Relaxed point defects in BeSiAsP (Cc)

Each is one defect in a periodic cell, named by the atoms that it adds and removes. Nearby atoms may have rearranged, and its site needn't be the most stable one. Unless it was free, the lattice is the bulk crystal's, which may come from another functional.

Se in place of one As atom (As23Be24P24SeSi24, charge +1), relaxed in r2SCAN:
96
Lattice="-11.106 0 -5.2027 -0.0437 7.3898 -10.4115 -0.0437 -7.3898 -10.4115" pbc="T T T"
As -11.185 -0.856 -24.724
Si -9.222 -0.899 -23.427
As -5.641 0.855 -22.124
P -9.217 0.971 -22.137
Be -11.161 -2.725 -20.826
Si -10.983 0.88 -20.759
Si -3.674 0.872 -20.834
Be -7.47 0.986 -20.815
P -11.062 -0.989 -19.519
P -3.667 -0.965 -19.513
As -7.47 -0.862 -19.522
P -7.362 2.726 -19.521
Si -9.204 -4.575 -18.219
Be -9.299 -0.983 -18.218
Be -1.915 -1.033 -18.246
Si -5.518 -0.89 -18.216
Be -5.625 2.714 -18.212
Si -9.195 2.816 -18.206
As -5.617 -2.844 -16.916
P -9.197 -2.722 -16.916
P -1.809 -2.73 -16.908
As -9.302 0.858 -16.913
Se -1.869 0.905 -16.92
P -5.502 0.97 -16.925
As -5.618 4.556 -16.917
P -9.2 4.672 -16.912
Si -11.042 -2.803 -15.618
Si -3.661 -2.826 -15.615
Be -7.451 -2.706 -15.615
Si -7.344 0.88 -15.607
Be -11.141 0.988 -15.617
Be -3.794 0.983 -15.594
Si -11.048 4.568 -15.617
Si -3.671 4.582 -15.608
Be -7.451 4.675 -15.615
P -11.025 -4.674 -14.316
P -3.647 -4.671 -14.312
As -7.452 -4.551 -14.313
As -0.061 -4.558 -14.312
P -7.336 -0.971 -14.312
As -11.142 -0.853 -14.311
As -3.751 -0.86 -14.321
P -11.029 2.724 -14.313
P -3.641 2.725 -14.315
As -7.449 2.836 -14.309
As -0.067 2.851 -14.306
P -7.336 6.414 -14.316
Be -9.281 -4.667 -13.011
Be -1.897 -4.681 -13.02
Si -5.491 -4.574 -13.01
Be -5.59 -0.984 -13.014
Si -9.18 -0.878 -13.01
Si -1.802 -0.876 -13.003
Be -9.284 2.705 -13.014
Be -1.902 2.705 -13.007
Si -5.491 2.808 -13.005
Be -5.592 6.399 -13.014
P -1.788 -6.418 -11.719
As -9.28 -2.833 -11.708
As -1.896 -2.84 -11.713
P -5.478 -2.723 -11.709
As -5.589 0.853 -11.709
P -9.17 0.973 -11.711
P -1.786 0.973 -11.708
As -9.283 4.545 -11.708
As -1.9 4.551 -11.712
P -5.476 4.666 -11.708
Be -0.043 -6.41 -10.422
Si -7.323 -2.808 -10.406
Be -11.109 -2.702 -10.413
Be -3.73 -2.698 -10.413
Si -11.017 0.881 -10.414
Si -3.632 0.881 -10.407
Be -7.426 0.985 -10.411
Si -7.322 4.568 -10.407
Be -3.73 4.677 -10.408
As -3.754 -4.56 -9.111
P -11.009 -0.969 -9.109
P -3.621 -0.97 -9.106
As -7.43 -0.853 -9.104
P -7.313 2.719 -9.107
As -3.735 2.837 -9.106
Si -1.78 -4.492 -7.865
Be -9.264 -0.986 -7.808
Be -1.871 -0.982 -7.816
Si -5.469 -0.876 -7.807
Be -5.569 2.704 -7.808
Si -1.77 2.807 -7.816
P -1.767 -2.72 -6.489
As -9.267 0.858 -6.506
As -1.876 0.857 -6.503
P -5.465 0.972 -6.502
Si -7.309 0.879 -5.201
Be -3.716 0.987 -5.21
As -3.715 -0.85 -3.9
Si -1.749 -0.884 -2.607

Se in place of one As atom (As11Be12P12SeSi12, atomic moments summing to 0.3 μB), relaxed in HSE06:
48
Lattice="-3.6728 -7.3898 5.2068 3.6728 -7.3898 -5.2068 7.4113 -3.6949 5.2037" pbc="T T T"
As 3.686 -8.235 -3.902
Si 1.928 -4.412 -2.684
Be 1.856 -8.421 -2.598
Si 5.647 -8.283 -2.602
As 5.539 -10.235 -1.303
P 1.965 -10.108 -1.291
Se 1.92 -6.517 -1.295
Be 0.013 -13.796 -0.002
Si 0.11 -10.207 0.012
Si 7.502 -10.212 0.002
Be 3.707 -10.116 0.01
Be 0.01 -6.429 0.024
Si 0.115 -2.81 0.019
Si 3.88 -6.55 0.067
P 0.123 -12.054 1.293
P 7.527 -12.054 1.308
As 3.701 -11.954 1.308
P 3.825 -8.393 1.33
As 0.019 -8.247 1.31
As 7.374 -8.236 1.272
P 0.129 -4.675 1.297
As 3.698 -4.565 1.305
Be 5.567 -15.767 2.61
Be 1.861 -12.066 2.612
Si 5.672 -11.974 2.604
Be -1.822 -8.368 2.609
Be 5.575 -8.38 2.626
Si 1.973 -8.274 2.626
Be 1.865 -4.691 2.616
Si -1.722 -4.568 2.614
Si 5.678 -4.583 2.6
As 5.568 -13.924 3.899
P 1.977 -13.812 3.89
As 1.881 -10.231 3.911
P -1.709 -10.072 3.924
P 5.695 -10.126 3.903
As -1.817 -6.528 3.902
As 5.572 -6.53 3.905
P 1.988 -6.421 3.915
Be 3.733 -13.791 5.196
Si 3.842 -10.201 5.22
Be 0.042 -10.108 5.215
Si 0.139 -6.522 5.217
Be 3.743 -6.405 5.215
P 3.853 -12.061 6.499
P 0.15 -8.372 6.51
As 3.73 -8.24 6.509
P 2.001 -10.12 9.104

Se in place of one As atom (As11Be12P12SeSi12, charge -1), relaxed in HSE06:
48
Lattice="-3.6728 -7.3898 5.2068 3.6728 -7.3898 -5.2068 7.4113 -3.6949 5.2037" pbc="T T T"
As 3.672 -8.244 -3.896
Si 5.642 -8.257 -2.611
Si 1.881 -4.591 -2.634
As 5.54 -10.219 -1.32
P 1.943 -10.102 -1.313
Se 1.905 -6.469 -1.295
Be 0.005 -13.79 0.012
Si 0.089 -10.21 -0.009
Si 7.509 -10.204 -0.018
Be 3.706 -10.114 -0.025
Be 0.031 -6.422 -0.045
Si 0.071 -2.805 0.007
Si 4.752 -6.498 0.689
P 0.102 -12.054 1.312
P 7.496 -12.054 1.281
As 3.691 -11.938 1.284
P 3.818 -8.453 1.326
As 7.346 -8.257 1.274
As 0.02 -8.244 1.281
P 0.115 -4.673 1.277
As 3.645 -4.513 1.274
Be 5.551 -15.781 2.613
Be 1.853 -12.062 2.597
Si 5.654 -11.981 2.6
Be 9.215 -12.023 2.607
Be 5.54 -8.423 2.632
Si 1.98 -8.274 2.595
Be 1.85 -4.676 2.602
Si -1.736 -4.571 2.583
Si 5.615 -4.589 2.557
P 1.982 -13.802 3.83
As 5.542 -13.93 3.899
As 1.865 -10.225 3.9
P 5.678 -10.153 3.92
P -1.754 -10.132 3.886
As -1.83 -6.523 3.905
As 5.549 -6.531 3.882
P 1.975 -6.417 3.893
Be 3.667 -13.78 5.205
Si 3.826 -10.207 5.215
Be 0.011 -10.096 5.174
Si 0.133 -6.513 5.212
Be 3.726 -6.402 5.196
P 3.827 -12.032 6.498
P 0.134 -8.375 6.486
As 3.705 -8.244 6.496
Be 5.574 -12.061 7.792
P 2.018 -10.121 9.113

S in place of one P atom (As12Be12P11SSi12, charge -1), loosely relaxed in r2SCAN:
48
Lattice="-3.6728 -7.3898 5.2068 3.6728 -7.3898 -5.2068 7.4113 -3.6949 5.2037" pbc="T T T"
As 3.699 -8.214 -3.935
Si 5.638 -8.27 -2.614
Si 1.971 -4.627 -2.59
P 2.009 -10.106 -1.356
As 5.522 -10.216 -1.301
As 1.821 -6.536 -1.281
Be 0.023 -13.744 0.047
Si 7.489 -10.231 -0.021
Be 3.681 -10.118 0.024
Si 3.781 -6.516 0.017
Si 0.116 -2.791 -0.004
Be -0.005 -6.338 0.051
P 7.518 -12.071 1.253
As 3.743 -11.931 1.347
P 3.816 -8.365 1.304
As 7.415 -8.295 1.315
As -0.01 -8.18 1.336
P 0.124 -4.609 1.313
As 3.7 -4.556 1.314
S 0.085 -12.073 1.376
Be 5.538 -15.834 2.576
Be 1.85 -12.11 2.601
Be 9.266 -12.076 2.566
Be -1.84 -8.364 2.615
Be 5.561 -8.399 2.618
Si 1.948 -8.267 2.588
Be 1.865 -4.68 2.627
Si -1.742 -4.556 2.598
Si 5.674 -4.591 2.605
Si 5.808 -12.041 2.744
As 5.468 -14.068 3.895
P 1.958 -13.834 3.924
As 1.858 -10.229 3.886
P -1.711 -10.136 3.88
P 5.67 -10.112 3.929
As -1.842 -6.502 3.911
As 5.568 -6.544 3.895
P 1.964 -6.432 3.906
Si 7.439 -12.983 4.474
Be 3.699 -13.836 5.233
Si 3.819 -10.21 5.198
Be 0.024 -10.107 5.196
Si 0.12 -6.468 5.23
Be 3.716 -6.41 5.186
P 3.839 -12.065 6.494
P 0.127 -8.361 6.479
As 3.705 -8.256 6.496
P 2.008 -10.136 9.112

S in place of one P atom (As12Be12P11SSi12, atomic moments summing to 0.4 μB), loosely relaxed in r2SCAN:
48
Lattice="-3.6728 -7.3898 5.2068 3.6728 -7.3898 -5.2068 7.4113 -3.6949 5.2037" pbc="T T T"
As 3.686 -8.235 -3.927
Si 5.637 -8.26 -2.623
Si 1.928 -4.638 -2.552
P 1.978 -10.063 -1.376
As 5.534 -10.205 -1.314
As 1.828 -6.551 -1.276
Si 0.13 -10.031 -0.112
Be 0.015 -13.832 0.002
Si 7.493 -10.195 -0.023
Be 3.686 -10.072 -0.024
Si 3.801 -6.497 0.004
Si 0.108 -2.809 -0.007
P 7.486 -12.037 1.277
As 3.657 -11.918 1.265
P 3.811 -8.346 1.296
As 7.428 -8.252 1.294
As -0.006 -8.187 1.286
P 0.13 -4.643 1.285
As 3.702 -4.543 1.299
S 0.075 -12.17 1.394
Be 5.563 -15.746 2.606
Be 1.883 -12.105 2.647
Be 9.246 -12.049 2.559
Si 5.629 -11.946 2.574
Be -1.834 -8.359 2.6
Be 5.565 -8.359 2.601
Si 1.949 -8.252 2.587
Be 1.867 -4.669 2.606
Si 5.666 -4.563 2.595
Si -1.723 -4.548 2.58
P 5.678 -17.488 3.898
As 5.561 -13.876 3.876
P 1.988 -13.826 3.923
As 1.852 -10.214 3.882
P -1.71 -10.123 3.878
P 5.666 -10.105 3.89
As -1.839 -6.502 3.893
As 5.561 -6.511 3.896
P 1.966 -6.412 3.897
Be 3.744 -13.786 5.213
Si 3.819 -10.193 5.187
Be 0.028 -10.091 5.202
Be 7.401 -10.063 5.21
Si 0.114 -6.495 5.196
Be 3.715 -6.395 5.197
P 3.837 -12.037 6.495
P 0.144 -8.343 6.497
As 3.719 -8.243 6.494

S in place of one P atom (As24Be24P23SSi24, charge +1), relaxed in r2SCAN:
96
Lattice="-11.106 0 -5.2027 -0.0437 7.3898 -10.4115 -0.0437 -7.3898 -10.4115" pbc="T T T"
Si -9.221 -0.893 -23.425
As -5.637 0.851 -22.124
P -9.227 0.969 -22.133
Be -11.168 -2.71 -20.826
Si -11.053 0.88 -20.806
Si -3.679 0.858 -20.823
Be -7.475 0.985 -20.825
P -11.052 -0.978 -19.517
P -3.67 -0.981 -19.518
As -7.479 -0.862 -19.517
As -0.082 -0.86 -19.512
P -7.353 2.719 -19.521
As -11.162 2.837 -19.512
Si -9.211 -4.583 -18.233
Be -9.31 -0.98 -18.214
Be -1.922 -1.005 -18.227
Si -5.516 -0.884 -18.217
Be -5.611 2.71 -18.213
Si -9.197 2.815 -18.215
As -5.612 -2.843 -16.919
P -9.183 -2.736 -16.913
P -1.812 -2.73 -16.915
As -1.905 0.834 -16.917
As -9.305 0.86 -16.913
P -5.502 0.97 -16.92
As -5.615 4.552 -16.915
P -9.196 4.666 -16.914
Si -11.045 -2.748 -15.665
Be -11.141 -6.431 -15.627
Si -3.656 -2.816 -15.613
Be -7.437 -2.707 -15.612
Si -7.344 0.883 -15.615
Be -11.144 0.988 -15.622
Be -3.76 0.991 -15.619
Si -11.043 4.572 -15.621
Si -3.66 4.572 -15.611
Be -7.45 4.675 -15.615
P -3.652 -4.671 -14.317
S -11.075 -4.621 -14.316
As -7.454 -4.554 -14.321
As -0.066 -4.554 -14.323
P -7.333 -0.971 -14.316
As -3.754 -0.855 -14.314
P -11.032 2.723 -14.312
P -3.64 2.723 -14.314
As -7.447 2.836 -14.312
P -7.334 6.413 -14.314
Be -9.26 -4.68 -13
Be -1.899 -4.692 -13.026
Si -5.492 -4.578 -13.006
Be -5.589 -0.986 -13.013
Si -9.166 -0.876 -13.005
Si -1.791 -0.871 -13.017
Be -9.283 2.709 -13.018
Be -1.893 2.708 -13.016
Si -5.488 2.812 -13.01
Be -5.588 6.395 -13.015
P -1.788 -6.414 -11.706
As -9.289 -2.837 -11.712
As -1.91 -2.849 -11.719
P -5.484 -2.725 -11.71
As -5.591 0.854 -11.712
P -9.176 0.976 -11.711
P -1.787 0.972 -11.711
As -9.287 4.547 -11.708
As -1.897 4.551 -11.712
P -5.481 4.664 -11.709
Si -7.324 -2.819 -10.402
Be -11.114 -2.714 -10.402
Be -3.739 -2.699 -10.41
Si -11.023 0.874 -10.413
Si -3.635 0.881 -10.412
Be -7.427 0.98 -10.414
Si -7.327 4.571 -10.409
Be -3.734 4.675 -10.414
As -3.731 -4.556 -9.125
P -11.008 -0.973 -9.107
P -3.626 -0.969 -9.109
As -7.435 -0.857 -9.103
As -0.037 -0.861 -9.091
P -7.317 2.717 -9.111
As -3.738 2.836 -9.109
Si -1.839 -4.586 -7.756
Be -9.269 -0.99 -7.802
Be -1.887 -0.984 -7.811
Si -5.47 -0.883 -7.806
Be -5.571 2.705 -7.811
Si -1.775 2.813 -7.813
P -1.752 -2.717 -6.504
As -9.265 0.865 -6.498
As -1.877 0.857 -6.509
P -5.464 0.971 -6.508
Si -7.3 0.871 -5.201
Be -3.714 0.981 -5.211
As -3.707 -0.855 -3.901
Si -1.743 -0.887 -2.603

S in place of one P atom (As12Be12P11SSi12, atomic moments summing to 0.4 μB), relaxed in HSE06:
48
Lattice="-3.6728 -7.3898 5.2068 3.6728 -7.3898 -5.2068 7.4113 -3.6949 5.2037" pbc="T T T"
As 3.68 -8.232 -3.928
Si 5.636 -8.258 -2.615
Si 1.936 -4.636 -2.556
P 1.982 -10.07 -1.373
As 5.531 -10.212 -1.317
As 1.832 -6.563 -1.275
Si 0.122 -10.022 -0.121
Be 0.009 -13.805 0.017
Si 7.495 -10.198 -0.018
Be 3.687 -10.075 -0.023
Si 3.806 -6.503 0.015
Si 0.113 -2.809 -0.004
P 7.488 -12.04 1.274
As 3.652 -11.916 1.269
P 3.82 -8.352 1.298
As -0.009 -8.181 1.298
As 7.425 -8.247 1.288
P 0.129 -4.651 1.283
As 3.701 -4.539 1.302
S 0.071 -12.158 1.4
Be 5.563 -15.744 2.597
Be 1.857 -12.109 2.635
Be 9.245 -12.057 2.562
Si 5.631 -11.938 2.572
Be -1.836 -8.362 2.606
Be 5.572 -8.358 2.602
Si 1.959 -8.255 2.59
Be 1.865 -4.675 2.605
Si -1.725 -4.554 2.579
Si 5.673 -4.554 2.597
P 5.678 -17.479 3.899
As 5.549 -13.878 3.863
P 1.986 -13.824 3.924
As 1.852 -10.219 3.88
P -1.708 -10.127 3.882
P 5.669 -10.104 3.887
As -1.844 -6.5 3.899
As 5.564 -6.508 3.89
P 1.969 -6.414 3.898
Be 3.743 -13.786 5.209
Si 3.822 -10.196 5.188
Be 0.029 -10.093 5.201
Be 7.408 -10.071 5.203
Si 0.119 -6.497 5.201
Be 3.72 -6.393 5.191
P 3.842 -12.039 6.492
P 0.14 -8.347 6.496
As 3.716 -8.238 6.486

S in place of one P atom (As12Be12P11SSi12, charge -1), relaxed in HSE06:
48
Lattice="-3.6728 -7.3898 5.2068 3.6728 -7.3898 -5.2068 7.4113 -3.6949 5.2037" pbc="T T T"
As 3.699 -8.207 -3.946
Si 5.634 -8.273 -2.612
Si 1.979 -4.642 -2.581
P 2.012 -10.1 -1.357
As 5.521 -10.219 -1.297
As 1.809 -6.553 -1.272
Be 0.019 -13.736 0.046
Si 7.49 -10.236 -0.014
Be 3.682 -10.122 0.027
Si 3.785 -6.521 0.011
Si 0.12 -2.792 -0.007
Be -0.012 -6.339 0.056
P 7.517 -12.079 1.261
P 3.81 -8.367 1.305
As 7.425 -8.291 1.313
As -0.009 -8.174 1.343
P 0.124 -4.61 1.312
As 3.698 -4.555 1.308
S 0.081 -12.065 1.372
As 3.749 -11.93 1.351
Be 5.535 -15.832 2.571
Be 1.849 -12.113 2.592
Be 9.273 -12.077 2.559
Be -1.841 -8.361 2.615
Be 5.565 -8.395 2.607
Si 1.951 -8.267 2.603
Be 1.866 -4.674 2.623
Si -1.742 -4.557 2.6
Si 5.67 -4.588 2.609
Si 5.812 -12.039 2.758
As 5.465 -14.074 3.895
P 1.966 -13.831 3.921
As 1.853 -10.241 3.883
P -1.707 -10.137 3.873
P 5.672 -10.101 3.926
As -1.848 -6.505 3.913
As 5.566 -6.547 3.893
P 1.968 -6.421 3.905
Si 7.435 -12.978 4.476
Be 3.701 -13.835 5.233
Si 3.817 -10.214 5.194
Be 0.023 -10.106 5.194
Si 0.12 -6.466 5.224
Be 3.718 -6.413 5.186
P 3.836 -12.066 6.497
P 0.122 -8.36 6.476
As 3.705 -8.257 6.495
P 2.005 -10.128 9.113

W in place of one Si atom (As12Be12P12Si11W, charge +2), loosely relaxed in r2SCAN:
48
Lattice="-3.6728 -7.3898 5.2068 3.6728 -7.3898 -5.2068 7.4113 -3.6949 5.2037" pbc="T T T"
As 3.668 -8.232 -3.886
Si 5.64 -8.28 -2.61
W 1.987 -4.567 -2.579
As 5.522 -10.221 -1.305
P 1.969 -10.127 -1.305
As 1.854 -6.596 -1.293
Si 7.487 -10.262 -0.045
Si 0.111 -10.152 -0.046
Be 3.701 -10.108 0.008
Si 3.845 -6.515 0.038
Si 0.053 -2.8 0.047
P 0.181 -12.029 1.249
P 7.492 -12.057 1.299
As 3.684 -11.948 1.291
P 3.819 -8.369 1.302
As 7.419 -8.273 1.31
As 0.017 -8.247 1.304
P 0.108 -4.667 1.307
As 3.679 -4.552 1.308
Be 5.551 -15.762 2.61
Be 1.902 -12.072 2.649
Be 9.239 -12.141 2.554
Si 5.641 -11.954 2.587
Si 1.968 -8.262 2.611
Be 1.856 -4.695 2.606
Si -1.746 -4.581 2.592
Si 5.653 -4.565 2.588
Be 5.51 -8.346 2.659
As 5.557 -13.905 3.886
P 1.985 -13.832 3.908
As 1.869 -10.214 3.903
P -1.758 -10.05 3.949
P 5.652 -10.116 3.9
As -1.828 -6.523 3.909
As 5.547 -6.498 3.907
P 1.968 -6.421 3.906
Be 7.406 -17.545 5.169
Be 3.727 -13.726 5.167
Si 3.814 -10.18 5.213
Be 0.082 -10.092 5.243
Be 7.36 -10.094 5.225
Si 0.129 -6.515 5.211
Be 3.705 -6.41 5.199
P 3.826 -12.039 6.498
P 0.141 -8.353 6.511
As 3.706 -8.236 6.516
Be 5.578 -12.028 7.756
P 1.994 -10.115 9.098

W in place of one Si atom (As12Be12P12Si11W, atomic moments summing to 1.7 μB), relaxed in r2SCAN:
48
Lattice="-3.6728 -7.3898 5.2068 3.6728 -7.3898 -5.2068 7.4113 -3.6949 5.2037" pbc="T T T"
As 3.663 -8.218 -3.887
Si 5.632 -8.267 -2.602
W 1.966 -4.558 -2.586
As 5.518 -10.235 -1.325
P 1.97 -10.1 -1.325
As 1.839 -6.594 -1.266
Si 0.133 -10.182 -0.032
Si 7.474 -10.207 -0.023
Be 3.701 -10.097 0.003
Si 3.803 -6.536 0.02
Si 0.098 -2.78 0.031
P 0.183 -12.036 1.234
P 7.498 -12.045 1.286
As 3.698 -11.942 1.296
P 3.816 -8.373 1.325
As 0.002 -8.262 1.31
As 7.345 -8.258 1.277
P 0.108 -4.661 1.287
As 3.69 -4.568 1.299
Be 5.566 -15.756 2.619
Be 1.875 -12.069 2.611
Be 9.242 -12.084 2.58
Si 5.659 -11.965 2.594
Be 5.538 -8.374 2.633
Si 1.957 -8.274 2.61
Be 1.849 -4.692 2.595
Si -1.725 -4.569 2.6
Si 5.65 -4.574 2.598
As 5.565 -13.907 3.902
P 1.967 -13.811 3.9
As 1.854 -10.223 3.909
P 5.667 -10.125 3.903
As -1.827 -6.53 3.886
As 5.563 -6.515 3.91
P 1.97 -6.425 3.903
P -1.724 -10.028 3.976
Be 7.422 -17.509 5.176
Be 3.711 -13.781 5.189
Si 3.819 -10.205 5.204
Be 0.043 -10.081 5.248
Be 7.393 -10.115 5.222
Si 0.126 -6.511 5.207
Be 3.72 -6.405 5.206
P 3.823 -12.054 6.498
P 0.149 -8.341 6.528
As 3.722 -8.251 6.506
Be 5.574 -12.063 7.786
P 1.99 -10.119 9.104

W in place of one Si atom (As12Be12P12Si11W, charge -2), loosely relaxed in r2SCAN:
48
Lattice="-3.6728 -7.3898 5.2068 3.6728 -7.3898 -5.2068 7.4113 -3.6949 5.2037" pbc="T T T"
As 3.656 -8.213 -3.902
Si 5.609 -8.266 -2.609
W 1.978 -4.578 -2.642
As 5.504 -10.258 -1.364
P 1.981 -10.085 -1.372
As 1.821 -6.575 -1.287
Si 0.167 -10.203 -0.056
Si 7.442 -10.196 -0.027
Be 3.695 -10.107 -0.017
Si 3.762 -6.567 0.023
Be -0.001 -6.449 0.009
Si 0.141 -2.776 0.016
P 0.191 -12.06 1.202
P 7.506 -12.052 1.268
As 3.694 -11.954 1.283
P 3.817 -8.411 1.334
As -0.009 -8.288 1.288
As 7.329 -8.239 1.275
P 0.109 -4.678 1.26
As 3.696 -4.589 1.297
Be 5.559 -15.772 2.626
Be 1.855 -12.087 2.587
Be 9.24 -12.066 2.582
Si 5.668 -11.982 2.579
Be -1.829 -8.43 2.6
Be 5.537 -8.401 2.622
Si 1.943 -8.309 2.594
Be 1.839 -4.718 2.575
Si -1.706 -4.58 2.593
Si 5.651 -4.592 2.595
As 5.568 -13.915 3.9
P 1.942 -13.817 3.895
As 1.847 -10.246 3.917
P 5.672 -10.15 3.905
As -1.825 -6.563 3.851
P 1.968 -6.453 3.892
As 5.575 -6.532 3.91
P -1.694 -10.101 3.961
Be 7.435 -17.518 5.158
Be 3.683 -13.799 5.182
Si 3.822 -10.229 5.21
Si 0.111 -6.532 5.196
Be 3.727 -6.416 5.199
Be 0.02 -10.094 5.259
P 3.832 -12.078 6.498
P 0.142 -8.348 6.532
As 3.721 -8.267 6.507
P 1.983 -10.143 9.105

W in place of one Si atom (As12Be12P12Si11W, charge -1, atomic moments summing to 0.9 μB), loosely relaxed in r2SCAN:
48
Lattice="-3.6728 -7.3898 5.2068 3.6728 -7.3898 -5.2068 7.4113 -3.6949 5.2037" pbc="T T T"
As 3.657 -8.2 -3.89
Si 5.622 -8.257 -2.612
W 1.98 -4.558 -2.606
As 5.52 -10.235 -1.348
P 1.985 -10.084 -1.345
As 1.842 -6.582 -1.27
Si 0.156 -10.181 -0.045
Si 7.46 -10.187 -0.022
Be 3.71 -10.099 -0.007
Si 3.797 -6.554 0.035
Be 0.001 -6.423 0.017
Si 0.118 -2.753 0.025
P 0.191 -12.029 1.221
P 7.508 -12.041 1.273
As 3.7 -11.939 1.298
P 3.833 -8.393 1.34
As 0.007 -8.264 1.305
As 7.346 -8.236 1.27
P 0.109 -4.652 1.273
As 3.703 -4.575 1.309
Be 5.568 -15.751 2.625
Be 1.865 -12.075 2.607
Be 9.242 -12.062 2.584
Si 5.673 -11.96 2.585
Be -1.823 -8.383 2.592
Be 5.554 -8.377 2.636
Si 1.96 -8.285 2.602
Be 1.845 -4.695 2.586
Si -1.713 -4.562 2.593
Si 5.665 -4.574 2.597
As 5.574 -13.892 3.898
P 1.96 -13.815 3.901
As 1.855 -10.227 3.913
P 5.677 -10.13 3.91
As -1.819 -6.528 3.876
As 5.573 -6.512 3.913
P 1.967 -6.432 3.897
P -1.706 -10.046 3.973
Be 7.43 -17.492 5.169
Be 3.704 -13.785 5.182
Si 3.824 -10.204 5.206
Si 0.123 -6.51 5.21
Be 3.723 -6.404 5.199
Be 0.038 -10.084 5.258
P 3.839 -12.054 6.494
P 0.152 -8.339 6.533
As 3.725 -8.249 6.508
P 1.989 -10.122 9.104

W in place of one Si atom (As12Be12P12Si11W, charge +1, atomic moments summing to 0.9 μB), loosely relaxed in r2SCAN:
48
Lattice="-3.6728 -7.3898 5.2068 3.6728 -7.3898 -5.2068 7.4113 -3.6949 5.2037" pbc="T T T"
As 3.66 -8.223 -3.88
Si 5.634 -8.275 -2.605
W 1.96 -4.561 -2.594
As 5.517 -10.233 -1.322
P 1.972 -10.11 -1.318
As 1.867 -6.586 -1.253
Si 0.126 -10.15 -0.041
Si 7.475 -10.245 -0.038
Be 3.703 -10.102 0.003
Si 3.844 -6.532 0.04
Si 0.066 -2.783 0.049
P 0.158 -12.028 1.216
As 7.389 -8.264 1.238
P 7.487 -12.055 1.291
As 3.682 -11.945 1.291
P 3.83 -8.378 1.321
As 0.017 -8.249 1.316
P 0.107 -4.667 1.293
As 3.695 -4.565 1.308
Be 5.558 -15.76 2.62
Be 1.872 -12.071 2.631
Be 9.23 -12.106 2.566
Si 5.644 -11.959 2.591
Si 1.971 -8.269 2.615
Be 1.852 -4.693 2.599
Si -1.737 -4.574 2.589
Si 5.66 -4.572 2.592
Be 5.535 -8.353 2.656
As 5.564 -13.902 3.895
P 1.979 -13.82 3.898
As 1.862 -10.22 3.908
P 5.659 -10.122 3.901
As -1.828 -6.528 3.896
As 5.552 -6.504 3.913
P 1.965 -6.423 3.903
P -1.739 -10.051 3.992
Be 7.412 -17.535 5.17
Be 3.721 -13.741 5.17
Si 3.817 -10.191 5.21
Be 7.373 -10.108 5.224
Si 0.124 -6.515 5.21
Be 3.707 -6.409 5.204
Be 0.067 -10.088 5.255
P 3.832 -12.044 6.496
P 0.146 -8.345 6.526
As 3.71 -8.244 6.51
Be 5.581 -12.056 7.773
P 1.991 -10.123 9.102

W in place of one Si atom (As12Be12P12Si11W, charge +2), loosely relaxed in HSE06:
48
Lattice="-3.6728 -7.3898 5.2068 3.6728 -7.3898 -5.2068 7.4113 -3.6949 5.2037" pbc="T T T"
As 3.669 -8.235 -3.886
Si 5.644 -8.283 -2.605
W 1.983 -4.566 -2.571
As 5.52 -10.227 -1.302
P 1.97 -10.123 -1.301
As 1.859 -6.591 -1.306
Si 7.496 -10.266 -0.043
Si 0.103 -10.151 -0.046
Be 3.701 -10.105 0.011
Si 3.849 -6.509 0.035
Si 0.051 -2.809 0.042
P 7.485 -12.061 1.3
P 0.166 -12.028 1.264
As 3.679 -11.946 1.289
P 3.82 -8.366 1.3
As 7.43 -8.28 1.316
As 0.021 -8.241 1.301
P 0.112 -4.672 1.309
As 3.68 -4.55 1.31
Be 9.235 -12.145 2.547
Be 5.555 -15.76 2.605
Si 5.636 -11.956 2.593
Si 1.971 -8.261 2.614
Be 1.859 -4.693 2.61
Si -1.745 -4.581 2.597
Si 5.653 -4.563 2.594
Be 1.904 -12.07 2.652
Be 5.509 -8.342 2.658
As 5.548 -13.912 3.887
P 1.99 -13.828 3.906
As 1.864 -10.217 3.903
P -1.755 -10.054 3.938
P 5.658 -10.109 3.894
As -1.835 -6.528 3.91
As 5.538 -6.5 3.906
P 1.971 -6.418 3.906
Be 7.407 -17.547 5.173
Be 3.728 -13.723 5.171
Si 3.817 -10.182 5.206
Be 0.083 -10.096 5.245
Be 7.358 -10.091 5.221
Si 0.129 -6.516 5.208
Be 3.704 -6.412 5.203
P 3.824 -12.037 6.497
P 0.142 -8.357 6.51
As 3.708 -8.237 6.513
Be 5.579 -12.024 7.747
P 2.001 -10.107 9.098

W in place of one Si atom (As12Be12P12Si11W, charge +1, atomic moments summing to 0.9 μB), loosely relaxed in HSE06:
48
Lattice="-3.6728 -7.3898 5.2068 3.6728 -7.3898 -5.2068 7.4113 -3.6949 5.2037" pbc="T T T"
As 3.661 -8.224 -3.88
Si 5.637 -8.275 -2.603
W 1.964 -4.553 -2.58
As 5.513 -10.237 -1.322
P 1.971 -10.104 -1.315
As 1.863 -6.574 -1.265
Si 0.119 -10.157 -0.041
Si 7.479 -10.244 -0.039
Be 3.703 -10.101 0.004
Si 3.843 -6.526 0.036
Si 0.064 -2.79 0.043
P 0.141 -12.033 1.227
P 7.485 -12.056 1.293
As 3.671 -11.945 1.288
P 3.837 -8.376 1.319
As 7.41 -8.264 1.251
As 0.021 -8.248 1.312
P 0.108 -4.669 1.296
As 3.691 -4.56 1.309
Be 5.559 -15.758 2.616
Be 1.868 -12.07 2.632
Be 9.23 -12.103 2.563
Si 5.637 -11.956 2.589
Si 1.977 -8.268 2.617
Be 1.852 -4.692 2.601
Si -1.738 -4.575 2.594
Si 5.658 -4.571 2.596
Be 5.544 -8.354 2.653
As 5.557 -13.903 3.891
P 1.983 -13.816 3.898
As 1.859 -10.223 3.908
P 5.665 -10.117 3.9
As -1.833 -6.535 3.897
As 5.547 -6.508 3.91
P 1.969 -6.418 3.905
P -1.738 -10.053 3.985
Be 7.412 -17.534 5.174
Be 3.723 -13.75 5.175
Si 3.82 -10.194 5.208
Be 0.064 -10.091 5.249
Be 7.375 -10.106 5.223
Si 0.124 -6.519 5.208
Be 3.709 -6.409 5.207
P 3.83 -12.049 6.496
P 0.147 -8.352 6.523
As 3.71 -8.243 6.509
Be 5.583 -12.056 7.766
P 1.996 -10.117 9.1
